Relaxed structures: Cmcm HfTe5(010) on P-1 Bi4O7(100)

2 cells of HfTe5(010) on 2 of Bi4O7(100), with [100] along [001]; the film is strained by −1.8% and −3.9% in the plane and +1.6% along its normal. The learned potential PET-MAD placed the film on the substrate, for up to three pairs of terminations. DFT then relaxed up to 6 Å on each side of the interface, with the rest of the substrate held and the rest of the film rigid, and the same atoms of each slab alone.

The interface (64 Bi, 8 Hf, 112 O and 40 Te atoms), relaxed in r2SCAN+rVV10:
224
Lattice="2.333 7.4442 0 -11.5576 7.4442 0 0 0 56" pbc="T T F"
O -10.797 7.086 7.444
O -3.852 7.086 7.444
Bi -5.742 7.855 7.498
Bi 1.203 7.855 7.498
O -4.497 3.88 8.078
O -9.109 11.324 8.078
O -0.633 1.97 8.815
O -5.245 9.414 8.815
O -5.896 6.36 8.944
O 1.049 6.36 8.944
Bi -3.781 5.557 9.037
Bi -8.393 13.001 9.037
Bi -9.504 9.505 9.134
Bi -2.559 9.505 9.134
O -8.473 7.511 9.755
O -1.528 7.511 9.755
O -1.173 4.655 10.057
O -5.785 12.099 10.057
O -3.361 2.875 10.458
O -7.974 10.319 10.458
Bi -1.284 2.685 10.696
Bi -7.09 6.365 10.71
Bi -0.145 6.365 10.71
Bi -5.896 10.129 10.696
O -10.676 10 11.049
O -3.731 10 11.049
O -5.253 5.478 11.386
O 1.693 5.478 11.386
O -5.963 8.117 11.441
O 0.982 8.117 11.441
Bi -4.71 3.654 12.465
Bi -10.779 7.4 12.494
Bi -3.833 7.4 12.494
Bi -9.322 11.098 12.465
O -8.026 6.376 12.601
O -1.081 6.376 12.601
O -1.59 3.137 12.694
O -6.202 10.581 12.694
O -3.512 5.594 13.812
Bi -7.266 8.405 13.837
Bi -0.321 8.405 13.837
O -9.652 8.908 13.815
O -2.706 8.908 13.815
O -8.124 13.038 13.812
Bi -1.42 4.805 14.132
Bi -6.032 12.249 14.132
O -5.98 4.302 14.154
O 0.965 4.302 14.154
O -5.174 7.616 14.158
O 1.771 7.616 14.158
O -2.178 2.505 15.363
O -7.579 6.843 15.393
O -0.634 6.843 15.393
O -6.79 9.95 15.363
Bi -4.889 5.771 15.486
Bi -10.873 9.532 15.534
Bi -3.928 9.532 15.534
Bi -9.501 13.216 15.486
O -2.607 5.052 16.528
O -7.219 12.496 16.528
O -4.789 3.286 16.627
O -10.32 7.712 16.572
O -3.374 7.712 16.572
O -9.401 10.73 16.627
Bi -2.785 3.051 17.258
Bi -8.564 6.773 17.258
Bi -1.619 6.773 17.258
Bi -7.398 10.495 17.258
O -0.782 2.815 17.889
O -6.809 5.833 17.944
O 0.137 5.833 17.944
O -5.394 10.26 17.889
O -7.576 8.494 17.988
O -0.631 8.494 17.988
Bi 0.69 4.013 18.983
Bi -5.294 7.774 19.031
Bi 1.651 7.774 19.031
Bi -3.922 11.458 18.983
O -9.549 6.703 19.124
O -2.604 6.703 19.124
O -3.393 3.596 19.153
O -8.005 11.04 19.153
O 0.409 1.799 20.362
O -5.008 5.929 20.358
Bi -8.763 8.741 20.384
Bi -1.818 8.741 20.384
O -4.203 9.243 20.362
O -9.621 13.374 20.358
O -0.532 4.638 20.701
Bi -2.917 5.141 20.679
O -6.671 7.952 20.705
O 0.274 7.952 20.705
O -5.144 12.082 20.701
Bi -7.529 12.585 20.679
O -3.675 2.841 21.91
O -9.076 7.179 21.94
O -2.13 7.179 21.94
O -8.287 10.285 21.91
Bi -6.385 6.107 22.032
Bi 0.56 6.107 22.032
Bi -0.812 2.424 22.08
Bi -5.424 9.868 22.08
O -0.259 0.604 23.119
O -4.104 5.387 23.075
O -4.871 8.048 23.119
O -8.716 12.832 23.075
O 0.66 3.622 23.174
O -3.953 11.066 23.174
Bi -4.282 3.386 23.805
Bi -10.061 7.109 23.805
Bi -3.116 7.109 23.805
Bi -8.894 10.831 23.805
O -2.279 3.151 24.436
O -6.891 10.595 24.436
O -8.305 6.169 24.491
O -1.36 6.169 24.491
O -9.073 8.83 24.535
O -2.128 8.83 24.535
Bi -0.807 4.349 25.53
Bi -5.419 11.793 25.53
Bi -6.791 8.11 25.578
Bi 0.154 8.11 25.578
O -4.89 3.932 25.7
O -4.101 7.038 25.671
O -9.502 11.376 25.7
O -8.713 14.483 25.671
O -1.087 2.135 26.909
O -6.505 6.265 26.905
O 0.44 6.265 26.905
Bi -10.26 9.077 26.931
Bi -3.314 9.077 26.931
O -5.7 9.579 26.909
O -2.028 4.974 27.248
Bi -4.413 5.476 27.226
O -6.641 12.418 27.248
Bi -9.026 12.92 27.226
O -8.168 8.288 27.252
O -1.223 8.288 27.252
O -10.152 10.741 28.381
O -3.122 10.729 28.361
O -10.584 7.527 28.501
O -3.565 7.483 28.509
Bi -2.378 2.776 28.61
Bi -7.806 6.52 28.589
Bi -0.907 6.48 28.557
Bi -7.001 10.253 28.561
O -6.412 8.35 29.444
O -5.729 5.761 29.589
O 1.223 5.786 29.627
O 0.495 8.41 29.697
O -1.041 3.923 30.034
O -5.637 11.249 30.016
Bi -4.637 7.554 30.313
Bi -3.468 11.178 30.342
Bi 0.012 0.079 30.368
Bi 1.132 3.769 30.375
O -3.709 3.566 30.585
O -8.345 11.039 30.589
O -3.514 9.19 30.946
O -10.582 9.254 31.033
O -7.892 13.819 31.429
O -3.603 6.309 31.583
Bi -2.246 4.383 31.923
Bi -6.833 11.822 31.932
O -5.889 7.775 31.986
Bi -0.902 8.28 32.119
Bi -8.011 8.366 32.114
O -6.423 4.481 32.172
O 0.499 4.527 32.242
O 1.183 7.554 32.15
O -2.575 2.556 33.01
O -7.376 10.083 33.103
Bi -5.731 6.129 33.313
Bi 1.142 6.009 33.575
O -7.736 6.806 33.552
O -0.732 6.836 33.782
Te -3.14 7.479 35.815
Te -4.304 3.73 35.873
Te -6.966 4.517 35.988
Te -5.785 8.301 35.981
Te -11.31 7.837 37.189
Te -10.146 11.558 37.194
Hf -4.998 6 37.588
Hf -3.821 9.697 37.612
Te -1.557 2.901 37.834
Te -0.387 6.625 37.834
Te -8.393 9.071 37.953
Te -7.224 12.796 37.953
Te -2.601 5.354 39.094
Te -1.425 9.069 39.107
Te -7.338 6.619 39.215
Te -6.171 10.339 39.219
Hf -10.785 9.716 39.469
Hf -9.618 13.439 39.467
Te -5.529 4.117 39.854
Te -4.361 7.829 39.859
Te -1.144 0.813 41.153
Te 0.022 4.535 41.153
Te -10.058 7.461 41.167
Te -8.892 11.183 41.167
Te -3.69 5.596 43.328
Te -6.336 6.387 43.334
Te -2.523 9.318 43.328
Te -5.17 10.109 43.334
Te -10.797 9.722 44.646
Te -9.63 13.445 44.646
Hf -5.594 4.132 45.03
Hf -4.428 7.854 45.03
Te -0.993 4.819 45.311
Te -9.016 7.185 45.311
Te 0.174 8.541 45.311
Te -7.849 10.907 45.311
Te -3.219 3.47 46.581
Te -2.053 7.192 46.581
Te -6.791 8.53 46.59
Te -5.625 12.252 46.59
Hf -11.369 7.86 46.903
Hf -10.203 11.582 46.903
Te -5.02 5.991 47.289
Te -3.853 9.714 47.289
Te -0.556 2.686 48.596
Te 0.61 6.408 48.596
Te -9.471 9.317 48.608
Te -8.305 13.039 48.608

The slab of P-1 Bi4O7(100) alone (64 Bi and 112 O atoms), relaxed in r2SCAN+rVV10:
176
Lattice="2.333 7.4442 0 -11.5576 7.4442 0 0 0 40.32" pbc="T T F"
O -10.797 7.086 7.074
O -3.852 7.086 7.074
Bi -5.742 7.855 7.127
Bi 1.203 7.855 7.127
O -4.497 3.88 7.708
O -9.109 11.324 7.708
O -0.633 1.97 8.444
O -5.245 9.414 8.444
O -5.896 6.36 8.574
O 1.049 6.36 8.574
Bi -3.781 5.557 8.667
Bi -8.393 13.001 8.667
Bi -9.504 9.505 8.764
Bi -2.559 9.505 8.764
O -8.473 7.511 9.385
O -1.528 7.511 9.385
O -1.173 4.655 9.687
O -5.785 12.099 9.687
O -3.361 2.875 10.088
O -7.974 10.319 10.088
Bi -1.284 2.685 10.326
Bi -7.09 6.365 10.34
Bi -0.145 6.365 10.34
Bi -5.896 10.129 10.326
O -10.676 10 10.679
O -3.731 10 10.679
O -5.253 5.478 11.016
O 1.693 5.478 11.016
O -5.963 8.117 11.071
O 0.982 8.117 11.071
Bi -4.71 3.654 12.095
Bi -10.779 7.4 12.124
Bi -3.833 7.4 12.124
Bi -9.322 11.098 12.095
O -8.026 6.376 12.23
O -1.081 6.376 12.23
O -1.59 3.137 12.324
O -6.202 10.581 12.324
O -3.512 5.594 13.441
O -9.652 8.908 13.445
O -2.706 8.908 13.445
O -8.124 13.038 13.441
Bi -7.266 8.405 13.467
Bi -0.321 8.405 13.467
O -5.98 4.302 13.784
O 0.965 4.302 13.784
Bi -1.42 4.805 13.762
O -5.174 7.616 13.788
O 1.771 7.616 13.788
Bi -6.032 12.249 13.762
O -2.178 2.505 14.993
O -7.579 6.843 15.023
O -0.634 6.843 15.023
O -6.79 9.95 14.993
Bi -4.889 5.771 15.115
Bi -9.501 13.216 15.115
Bi -10.873 9.532 15.163
Bi -3.928 9.532 15.163
O -2.607 5.052 16.158
O -10.32 7.712 16.202
O -3.374 7.712 16.202
O -7.219 12.496 16.158
O -4.789 3.286 16.257
O -9.401 10.73 16.257
Bi -2.785 3.051 16.888
Bi -8.564 6.773 16.888
Bi -1.619 6.773 16.888
Bi -7.398 10.495 16.888
O -0.782 2.815 17.519
O -5.394 10.26 17.519
O -6.809 5.833 17.574
O 0.137 5.833 17.574
O -7.576 8.494 17.618
O -0.631 8.494 17.618
Bi 0.69 4.013 18.613
Bi -3.922 11.458 18.613
Bi -5.294 7.774 18.661
Bi 1.651 7.774 18.661
O -3.393 3.596 18.783
O -9.549 6.703 18.753
O -2.604 6.703 18.753
O -8.005 11.04 18.783
O 0.409 1.799 19.992
O -5.008 5.929 19.988
Bi -8.763 8.741 20.014
Bi -1.818 8.741 20.014
O -4.203 9.243 19.992
O -9.621 13.374 19.988
O -0.532 4.638 20.331
Bi -2.917 5.141 20.309
O -6.671 7.952 20.335
O 0.274 7.952 20.335
O -5.144 12.082 20.331
Bi -7.529 12.585 20.309
O -3.675 2.841 21.54
O -8.287 10.285 21.54
O -9.076 7.179 21.57
O -2.13 7.179 21.57
Bi -0.812 2.424 21.71
Bi -6.385 6.107 21.662
Bi 0.56 6.107 21.662
Bi -5.424 9.868 21.71
O -0.259 0.604 22.749
O -4.104 5.387 22.705
O -4.871 8.048 22.749
O -8.716 12.832 22.705
O 0.66 3.622 22.804
O -3.953 11.066 22.804
Bi -4.282 3.386 23.435
Bi -10.061 7.109 23.435
Bi -3.116 7.109 23.435
Bi -8.894 10.831 23.435
O -2.279 3.151 24.066
O -8.305 6.169 24.121
O -1.36 6.169 24.121
O -6.891 10.595 24.066
O -9.073 8.83 24.165
O -2.128 8.83 24.165
Bi -0.807 4.349 25.16
Bi -6.791 8.11 25.208
Bi 0.154 8.11 25.208
Bi -5.419 11.793 25.16
O -4.89 3.932 25.33
O -4.101 7.038 25.3
O -9.502 11.376 25.33
O -8.713 14.483 25.3
O -1.087 2.135 26.539
O -6.505 6.265 26.535
O 0.44 6.265 26.535
O -5.7 9.579 26.539
Bi -10.26 9.077 26.561
Bi -3.314 9.077 26.561
O -2.028 4.974 26.878
Bi -4.413 5.476 26.856
O -8.168 8.288 26.882
O -1.223 8.288 26.882
O -6.641 12.418 26.878
Bi -9.026 12.92 26.856
O -10.101 10.73 28.005
O -3.156 10.73 28.005
O -10.573 7.515 28.105
O -3.628 7.515 28.105
Bi -2.372 2.78 28.225
Bi -7.854 6.475 28.193
Bi -0.909 6.476 28.193
Bi -6.984 10.224 28.226
O -5.717 5.771 29.251
O 1.229 5.77 29.251
O -6.419 8.409 29.299
O 0.526 8.409 29.299
O -1.015 3.898 29.636
O -5.627 11.343 29.636
Bi -5.795 3.751 29.992
Bi 1.15 3.751 29.992
Bi -11.524 7.513 29.984
Bi -4.578 7.513 29.984
O -3.718 3.574 30.219
O -8.33 11.018 30.219
O -10.525 9.23 30.635
O -3.58 9.23 30.635
O -3.184 6.375 30.928
O -7.797 13.819 30.927
Bi -2.197 4.378 31.538
Bi -6.81 11.822 31.538
Bi -7.877 8.314 31.616
Bi -0.932 8.314 31.615
O -5.759 7.525 31.748
O 1.186 7.525 31.748
O -6.419 4.474 31.867
O 0.526 4.474 31.867
O -2.57 2.535 32.593
O -7.182 9.979 32.594
Bi -5.942 6.024 33.189
Bi 1.003 6.024 33.189
O -7.827 6.789 33.21
O -0.882 6.789 33.21
